Relaxed structures: Pbcn CaNb2O6(100) on Pca21 ZrO2(210)

2 cells of CaNb2O6(100) on 1 of ZrO2(210), with [001] along [001]; the film is strained by −0.5% and −2.3% in the plane and +1.6% along its normal. The learned potential PET-MAD placed the film on the substrate, for up to three pairs of terminations. DFT then relaxed up to 6 Å on each side of the interface, with the rest of the substrate held and the rest of the film rigid, and the same atoms of each slab alone.

The interface (12 Ca, 24 Nb, 136 O and 32 Zr atoms), relaxed in r2SCAN+rVV10:
204
Lattice="5.0854 0 0 0 11.4182 0 0 0 56" pbc="T T F"
O 1.183 0.812 7.382
O 0.908 6.383 7.4
Zr 0.156 10.696 8.053
Zr 2.077 5.038 8.216
O 1.365 9.082 8.19
O 0.933 3.413 8.369
O 3.963 8.962 8.367
O 3.45 3.358 8.463
O 3.495 0.03 8.775
Zr 2.285 1.734 8.817
Zr 0.126 7.461 8.922
O 3.485 6.183 9.11
Zr 2.652 9.583 9.795
O 0.988 5.552 9.927
O 0.963 10.987 9.871
Zr 4.877 3.674 10.068
O 1.147 2.076 10.506
O 1.335 8.084 10.62
O 3.71 1.989 10.721
O 3.888 8.02 10.819
O 3.226 4.455 11.13
Zr 2.62 6.39 11.159
O 3.323 10.703 11.432
Zr 5.037 0.492 11.464
Zr 2.471 2.771 12.233
O 0.657 3.892 12.158
Zr 0.025 8.291 12.5
O 0.736 10.186 12.503
O 1.272 6.563 12.812
O 1.272 1.2 12.992
O 3.814 6.478 12.976
O 3.814 1.115 13.156
O 3.252 8.909 13.438
Zr 2.551 10.823 13.465
O 3.252 3.834 13.768
Zr 0.008 4.964 13.752
O 0.709 8.336 14.538
Zr 2.551 7.206 14.554
Zr 0.008 1.347 14.841
O 0.709 3.261 14.868
O 1.272 11.055 15.15
O 1.272 5.692 15.33
O 3.814 10.97 15.314
O 3.814 5.607 15.494
O 3.252 1.983 15.777
Zr 2.551 3.897 15.803
O 3.252 8.326 16.107
Zr 0.008 9.456 16.09
Zr 2.551 0.28 16.892
O 0.709 1.41 16.876
Zr 0.008 5.839 17.18
O 0.709 7.753 17.206
O 1.272 4.129 17.488
O 3.814 4.044 17.652
O 1.272 10.184 17.668
O 3.814 10.099 17.832
O 3.252 6.475 18.115
Zr 2.551 8.389 18.141
O 3.252 1.4 18.445
Zr 0.008 2.53 18.429
Zr 2.551 4.772 19.23
O 0.709 5.902 19.214
O 0.709 0.827 19.544
Zr 0.008 10.331 19.518
O 1.272 8.621 19.827
O 1.272 3.258 20.006
O 3.814 8.536 19.99
O 3.829 3.17 20.163
Zr 2.551 1.462 20.484
O 3.255 10.964 20.451
Zr 5.055 6.993 20.744
O 3.216 5.872 20.791
Zr 2.533 9.259 21.555
O 0.754 10.419 21.572
Zr 5.067 3.41 21.851
O 0.667 5.306 21.917
O 1.271 1.763 22.186
O 3.841 1.59 22.289
O 1.224 7.736 22.281
O 3.738 7.615 22.481
O 3.249 4.021 22.727
Zr 2.474 5.906 22.886
O 3.4 10.236 23.122
Zr 0.047 0.12 23.151
Zr 2.567 2.331 23.899
O 0.899 3.636 24.094
Zr 5 7.92 24.051
O 0.886 9.719 24.318
O 3.856 6.023 24.544
O 1.227 6.42 24.63
O 3.762 0.687 24.673
O 1.283 0.821 24.664
Zr 2.618 10.479 25.117
O 3.618 3.313 25.335
O 3.572 8.704 25.264
Zr 5.027 4.684 25.55
Ca 2.709 6.939 26.261
Ca 4.545 1.522 26.492
O 3.352 10.948 27.145
O 3.675 5.252 27.314
O 0.482 3.53 27.519
O 0.899 6.638 27.574
O 0.98 0.76 27.828
O 0.469 9.382 27.82
O 3.139 2.559 27.954
O 3.008 8.331 27.983
Nb 3.983 9.965 28.601
Nb 4.041 4.181 28.735
Nb 1.509 2.126 28.799
Nb 1.347 7.86 28.819
O 2.363 4.044 29.847
O 4.923 2.537 29.941
O 2.312 9.718 29.906
O 4.823 8.216 29.976
O 4.888 5.308 30.065
O 4.8 11.011 30.081
O 2.326 1.118 30.214
O 2.282 6.823 30.197
Nb 3.98 1.414 31.321
Nb 1.415 4.973 31.321
Nb 3.941 7.142 31.31
Nb 1.405 10.658 31.289
O 0.36 0.72 32.308
O 2.901 5.652 32.306
O 0.36 6.429 32.308
O 2.901 11.361 32.306
O 3.405 2.647 32.477
O 0.862 3.725 32.48
O 3.405 8.356 32.477
O 0.862 9.434 32.48
Ca 1.663 1.905 33.826
Ca 4.202 4.469 33.825
Ca 1.663 7.614 33.826
Ca 4.202 10.178 33.825
O 5.003 2.649 35.177
O 2.461 3.727 35.169
O 5.003 8.358 35.177
O 2.461 9.436 35.169
O 2.963 0.722 35.343
O 0.419 5.651 35.346
O 2.963 6.431 35.343
O 0.419 11.36 35.346
Nb 4.44 1.425 36.342
Nb 1.896 4.946 36.343
Nb 4.44 7.133 36.342
Nb 1.896 10.655 36.343
O 0.999 1.078 37.53
O 3.537 5.291 37.528
O 0.999 6.787 37.53
O 3.537 11 37.528
O 3.541 2.436 37.734
O 0.997 3.933 37.731
O 3.541 8.145 37.734
O 0.997 9.642 37.731
Nb 1.898 2.09 38.919
Nb 4.439 4.28 38.918
Nb 1.898 7.799 38.919
Nb 4.439 9.989 38.918
O 0.421 2.796 39.916
O 2.964 3.576 39.917
O 0.421 8.505 39.916
O 2.964 9.285 39.917
O 2.463 0.872 40.092
O 5.004 5.5 40.089
O 2.463 6.581 40.092
O 5.004 11.21 40.089
Ca 4.209 1.615 41.438
Ca 1.661 4.758 41.436
Ca 4.209 7.324 41.438
Ca 1.661 10.467 41.436
O 0.864 0.866 42.788
O 3.405 5.506 42.785
O 0.864 6.575 42.788
O 3.405 11.215 42.785
O 0.356 3.571 42.949
O 0.356 9.28 42.949
O 2.9 2.801 42.951
O 2.9 8.51 42.951
Nb 1.426 2.096 43.946
Nb 1.426 7.805 43.946
Nb 3.961 4.272 43.951
Nb 3.961 9.981 43.951
O 4.868 2.422 45.113
O 4.868 8.131 45.113
O 2.313 3.925 45.161
O 2.313 9.634 45.161
O 2.316 1.059 45.32
O 2.316 6.768 45.32
O 4.85 5.237 45.379
O 4.85 10.945 45.379
Nb 3.97 1.371 46.468
Nb 3.97 7.081 46.468
Nb 1.429 4.903 46.602
Nb 1.429 10.612 46.602
O 0.359 0.716 47.482
O 0.359 6.425 47.482
O 2.829 0.024 47.588
O 3.494 2.626 47.641
O 2.829 5.733 47.588
O 3.494 8.335 47.641
O 0.927 3.706 47.813
O 0.927 9.415 47.813
Ca 1.743 1.865 48.619
Ca 1.743 7.574 48.619

The strained slab of Pbcn CaNb2O6(100) alone (12 Ca, 24 Nb and 72 O atoms), relaxed in r2SCAN+rVV10:
108
Lattice="5.0854 0 0 0 11.4182 0 0 0 35.84" pbc="T T F"
Ca 4.289 1.652 6.953
Ca 4.289 7.36 6.953
O 3.453 5.525 7.738
O 3.453 11.235 7.738
O 0.947 0.883 7.925
O 0.947 6.593 7.925
O 0.283 3.492 7.957
O 0.283 9.202 7.957
O 2.895 2.811 8.055
O 2.895 8.521 8.055
Nb 3.966 4.33 8.948
Nb 3.966 10.039 8.948
Nb 1.429 2.15 9.086
Nb 1.429 7.859 9.087
O 4.864 2.462 10.23
O 2.317 3.987 10.177
O 4.864 8.171 10.23
O 2.317 9.696 10.177
O 2.332 1.101 10.439
O 4.861 5.303 10.387
O 2.332 6.811 10.439
O 4.861 11.012 10.387
Nb 3.97 1.425 11.604
Nb 1.417 4.955 11.597
Nb 3.97 7.134 11.604
Nb 1.417 10.664 11.597
O 0.362 0.721 12.598
O 2.903 5.653 12.596
O 0.362 6.43 12.598
O 2.903 11.362 12.596
O 3.406 2.648 12.767
O 0.864 3.726 12.77
O 3.406 8.357 12.767
O 0.864 9.435 12.77
Ca 1.664 1.906 14.116
Ca 4.204 4.47 14.115
Ca 1.664 7.615 14.116
Ca 4.204 10.179 14.115
O 5.005 2.65 15.467
O 2.463 3.728 15.459
O 5.005 8.359 15.467
O 2.463 9.438 15.459
O 2.965 0.724 15.633
O 0.421 5.652 15.636
O 2.965 6.433 15.633
O 0.421 11.361 15.636
Nb 4.442 1.426 16.632
Nb 1.898 4.947 16.633
Nb 4.442 7.135 16.632
Nb 1.898 10.656 16.633
O 1 1.079 17.82
O 3.539 5.292 17.818
O 1 6.788 17.82
O 3.539 11.001 17.818
O 3.542 2.438 18.024
O 0.999 3.934 18.021
O 3.542 8.147 18.024
O 0.999 9.643 18.021
Nb 1.9 2.091 19.209
Nb 4.441 4.282 19.208
Nb 1.9 7.8 19.209
Nb 4.441 9.991 19.208
O 0.423 2.798 20.206
O 2.966 3.577 20.206
O 0.423 8.507 20.206
O 2.966 9.286 20.206
O 2.465 0.873 20.381
O 5.006 5.502 20.379
O 2.465 6.582 20.381
O 5.006 11.211 20.379
Ca 4.21 1.616 21.727
Ca 1.663 4.759 21.726
Ca 4.21 7.325 21.727
Ca 1.663 10.468 21.726
O 0.866 0.867 23.078
O 3.406 5.507 23.075
O 0.866 6.576 23.078
O 3.406 11.216 23.075
O 2.902 2.802 23.241
O 0.358 3.572 23.239
O 2.902 8.511 23.241
O 0.358 9.281 23.239
Nb 1.428 2.098 24.236
Nb 3.963 4.273 24.241
Nb 1.428 7.807 24.236
Nb 3.963 9.982 24.241
O 4.87 2.423 25.403
O 4.87 8.132 25.403
O 2.314 3.926 25.451
O 2.314 9.636 25.451
O 2.318 1.06 25.61
O 2.318 6.769 25.61
O 4.852 5.238 25.669
O 4.852 10.947 25.669
Nb 3.972 1.373 26.757
Nb 3.972 7.082 26.757
Nb 1.43 4.905 26.892
Nb 1.43 10.614 26.892
O 0.361 0.717 27.772
O 0.361 6.426 27.772
O 2.831 0.025 27.878
O 3.496 2.627 27.931
O 2.831 5.735 27.878
O 3.496 8.336 27.931
O 0.929 3.707 28.103
O 0.929 9.416 28.103
Ca 1.745 1.867 28.909
Ca 1.745 7.576 28.909
